Relaxed structures: Pnma LaRhO3(110) on Pnnm RuP2(010)

1 cell of LaRhO3(110) on 4 of RuP2(010), with [001] along [001]; the film is strained by +4.8% and +4.8% in the plane and −5.5% along its normal. The learned potential PET-MAD placed the film on the substrate, for up to three pairs of terminations. DFT then relaxed up to 6 Å on each side of the interface, with the rest of the substrate held and the rest of the film rigid, and the same atoms of each slab alone.

The interface (20 La, 60 O, 64 P, 20 Rh and 32 Ru atoms), relaxed in r2SCAN+rVV10:
196
Lattice="5.7778 0 0 0 10.2093 0 0 0 57.6" pbc="T T F"
P 0 4.296 6.773
P 2.889 4.296 6.773
P 0 9.4 6.773
P 2.889 9.4 6.773
Ru 1.442 2.588 7.571
Ru 4.331 2.588 7.571
Ru 1.442 7.692 7.571
Ru 4.331 7.692 7.571
P 0 0.857 8.225
P 2.889 0.857 8.225
P 0 5.961 8.225
P 2.889 5.961 8.225
P 1.446 3.389 9.664
P 4.335 3.389 9.664
P 1.446 8.493 9.664
P 4.335 8.493 9.664
Ru 0.001 0.003 10.436
Ru 2.89 0.003 10.436
Ru 0.001 5.107 10.436
Ru 2.89 5.107 10.436
P 1.447 1.716 11.152
P 4.336 1.716 11.152
P 1.447 6.821 11.152
P 4.336 6.821 11.152
P 0 4.277 12.618
P 2.889 4.277 12.618
P 0 9.381 12.618
P 2.889 9.381 12.618
Ru 1.444 2.552 13.363
Ru 4.333 2.552 13.363
Ru 1.444 7.657 13.363
Ru 4.333 7.657 13.363
P 0 0.828 14.107
P 2.889 0.828 14.107
P 0 5.933 14.107
P 2.889 5.933 14.107
P 1.444 3.38 15.564
P 4.333 3.38 15.564
P 1.444 8.485 15.564
P 4.333 8.485 15.564
Ru 0 0 16.308
Ru 2.889 0 16.308
Ru 0 5.105 16.308
Ru 2.889 5.105 16.308
P 1.444 1.724 17.053
P 4.333 1.724 17.053
P 1.444 6.829 17.053
P 4.333 6.829 17.053
P 0 4.277 18.51
P 2.889 4.277 18.51
P 0 9.381 18.51
P 2.889 9.381 18.51
Ru 1.444 2.552 19.254
Ru 4.333 2.552 19.254
Ru 1.444 7.657 19.254
Ru 4.333 7.657 19.254
P 0 0.828 19.998
P 2.889 0.828 19.998
P 0 5.933 19.998
P 2.889 5.933 19.998
P 1.444 3.38 21.456
P 4.333 3.38 21.456
P 1.444 8.485 21.456
P 4.333 8.485 21.456
Ru 0 0 22.2
Ru 2.889 0 22.2
Ru 0 5.105 22.2
Ru 2.889 5.105 22.2
P 1.444 1.724 22.944
P 4.333 1.724 22.944
P 1.444 6.829 22.944
P 4.333 6.829 22.944
P 2.888 4.261 24.391
P 5.771 4.258 24.398
P 2.887 9.356 24.374
P 5.773 9.375 24.409
Ru 1.439 2.535 25.148
Ru 4.338 7.647 25.131
Ru 1.439 7.663 25.131
Ru 4.327 2.528 25.161
P 2.878 0.804 25.849
P 0.009 0.82 25.922
P 0.005 5.944 25.869
P 2.862 5.948 25.858
P 1.43 3.427 27.323
P 4.294 3.454 27.344
P 4.357 8.491 27.323
P 1.461 8.49 27.37
Ru 2.931 0.019 27.946
Ru 0.036 0.029 28.045
Ru 5.7 5.133 27.985
Ru 2.886 5.166 27.971
P 1.513 1.7 28.71
P 1.416 6.78 28.782
P 4.3 6.803 28.765
P 4.322 1.47 28.968
Rh 4.1 3.498 29.684
O 1.73 2.138 30.209
O 4.292 7.404 30.205
O 1.374 7.156 30.27
O 0.226 9.954 30.927
La 1.016 4.587 31.107
O 3.364 4.678 31.198
La 3.809 9.611 31.285
O 5.239 2.737 31.364
Rh 0.732 1.346 31.953
Rh 3.628 6.506 32.015
O 5.705 5.548 32.862
O 4.42 8.166 33.063
O 2.197 10.102 33.065
O 1.509 2.99 33.161
La 3.878 3.234 33.203
O 5.042 0.981 33.303
La 1.019 7.881 33.351
O 2.746 5.694 33.652
Rh 1.075 4.72 34.3
Rh 3.924 9.764 34.278
O 5.185 3.698 35.013
La 1.005 1.415 35.135
O 0.508 6.475 35.273
O 2.813 8.383 35.366
O 5.71 9.44 35.392
O 3.382 1.202 35.459
La 3.906 6.187 35.609
O 2.256 3.951 35.814
Rh 3.949 2.926 36.477
Rh 1.06 8.033 36.479
O 5.635 1.894 37.143
La 3.989 9.884 37.348
O 4.516 4.656 37.493
O 2.199 6.619 37.553
O 5.085 7.685 37.583
O 1.627 9.651 37.65
La 1.099 4.423 37.797
O 2.761 2.18 37.999
Rh 1.06 1.166 38.666
Rh 3.951 6.27 38.666
O 5.152 0.136 39.332
La 1.02 8.122 39.535
O 0.493 2.898 39.68
O 2.813 4.861 39.742
O 5.71 5.917 39.767
O 3.382 7.889 39.834
La 3.906 2.663 39.985
O 2.256 0.428 40.19
Rh 1.06 4.51 40.854
Rh 3.949 9.613 40.853
O 5.635 8.58 41.518
La 3.989 6.361 41.724
O 4.516 1.133 41.868
O 2.199 3.096 41.928
O 5.085 4.162 41.958
O 1.627 6.128 42.025
La 1.099 0.9 42.172
O 2.761 8.867 42.374
Rh 3.951 2.747 43.041
Rh 1.06 7.852 43.042
O 5.152 6.822 43.707
La 1.02 4.599 43.911
O 2.813 1.338 44.117
O 5.71 2.394 44.143
O 0.493 9.585 44.055
O 3.382 4.366 44.21
La 3.906 9.35 44.36
O 2.256 7.114 44.565
Rh 1.06 0.987 45.23
Rh 3.949 6.09 45.228
O 5.635 5.057 45.893
La 3.989 2.838 46.099
O 4.516 7.82 46.244
O 5.085 0.639 46.334
O 2.199 9.782 46.303
O 1.627 2.606 46.401
La 1.099 7.586 46.548
O 2.717 5.464 46.774
Rh 1.079 4.335 47.409
Rh 3.933 9.464 47.404
O 5.258 3.14 48.092
La 0.944 1.071 48.231
O 0.539 6.011 48.526
O 2.858 8.138 48.533
O 5.677 9.13 48.474
O 3.294 0.785 48.644
La 3.88 5.896 48.885
O 2.326 3.758 48.965
Rh 3.935 2.579 49.633
Rh 1.058 7.786 49.627
O 5.31 1.215 50.384
La 4.004 9.264 50.411
O 4.56 4.254 50.55
O 5.164 7.296 50.55
O 2.241 6.538 50.623
La 1.006 4.657 50.697
O 1.504 9.278 50.945
Rh 1.304 0.951 51.122
O 2.674 2.158 51.133

The strained slab of Pnma LaRhO3(110) alone (20 La, 60 O and 20 Rh atoms), relaxed in r2SCAN+rVV10:
100
Lattice="5.7778 0 0 0 10.2093 0 0 0 34.56" pbc="T T F"
O 1.961 1.586 7.143
O 5.078 2.251 7.132
Rh 3.343 2.859 7.101
O 2.994 4.749 7.272
O 4.846 7.054 7.539
La 0.551 5.358 7.621
La 3.415 9.349 7.645
O 1.918 7.399 7.72
O 5.656 9.735 7.706
Rh 0.404 1.28 8.452
Rh 3.342 6.298 8.618
O 4.758 5.015 9.374
O 1.7 0.001 9.578
O 4.503 0.969 9.694
O 0.915 3.014 9.684
O 3.81 8.128 9.651
La 0.467 8.157 9.665
La 3.247 2.998 9.822
O 1.722 5.881 9.864
Rh 0.366 4.693 10.791
Rh 3.333 9.797 10.76
La 0.374 1.42 11.63
O 4.664 3.522 11.55
O 5.582 6.481 11.74
O 2.181 8.426 11.824
O 5.078 9.483 11.85
O 2.75 1.245 11.917
La 3.274 6.229 12.067
O 1.625 3.993 12.272
Rh 3.318 2.969 12.935
Rh 0.428 8.075 12.937
O 5.003 1.936 13.6
La 3.357 9.927 13.806
O 3.884 4.699 13.951
O 1.568 6.661 14.01
O 4.453 7.727 14.041
O 0.995 9.694 14.108
La 0.468 4.465 14.255
O 2.129 2.223 14.457
Rh 0.429 1.209 15.124
Rh 3.319 6.312 15.123
O 4.52 0.179 15.79
La 0.388 8.165 15.993
O 5.639 2.941 16.137
O 2.181 4.903 16.199
O 5.078 5.96 16.225
O 2.75 7.931 16.292
La 3.274 2.706 16.443
O 1.625 0.47 16.648
Rh 0.428 4.553 17.312
Rh 3.318 9.655 17.311
O 5.003 8.623 17.976
La 3.357 6.404 18.182
O 3.884 1.176 18.326
O 1.568 3.138 18.386
O 4.453 4.204 18.416
O 0.995 6.171 18.483
La 0.468 0.943 18.63
O 2.129 8.909 18.832
Rh 3.319 2.789 19.499
Rh 0.429 7.895 19.499
O 4.52 6.865 20.165
La 0.388 4.642 20.369
O 5.639 9.628 20.513
O 2.181 1.38 20.575
O 5.078 2.437 20.6
O 2.75 4.409 20.668
La 3.274 9.393 20.818
O 1.625 7.157 21.023
Rh 0.428 1.03 21.688
Rh 3.318 6.133 21.686
O 5.003 5.1 22.351
La 3.357 2.881 22.557
O 3.884 7.863 22.701
O 4.453 0.681 22.792
O 1.568 9.825 22.761
O 0.995 2.648 22.859
La 0.468 7.629 23.006
O 2.085 5.507 23.232
Rh 0.447 4.378 23.867
Rh 3.301 9.507 23.862
O 4.626 3.183 24.55
La 0.312 1.114 24.688
O 5.045 9.172 24.931
O 5.685 6.053 24.983
O 2.226 8.181 24.991
O 2.662 0.828 25.101
La 3.249 5.938 25.342
O 1.695 3.801 25.423
Rh 3.303 2.622 26.091
Rh 0.426 7.829 26.085
O 4.678 1.257 26.842
La 3.372 9.307 26.869
O 3.929 4.297 27.008
O 4.532 7.338 27.008
O 1.61 6.581 27.081
La 0.374 4.7 27.155
O 0.872 9.321 27.403
Rh 0.673 0.994 27.579
O 2.042 2.201 27.591
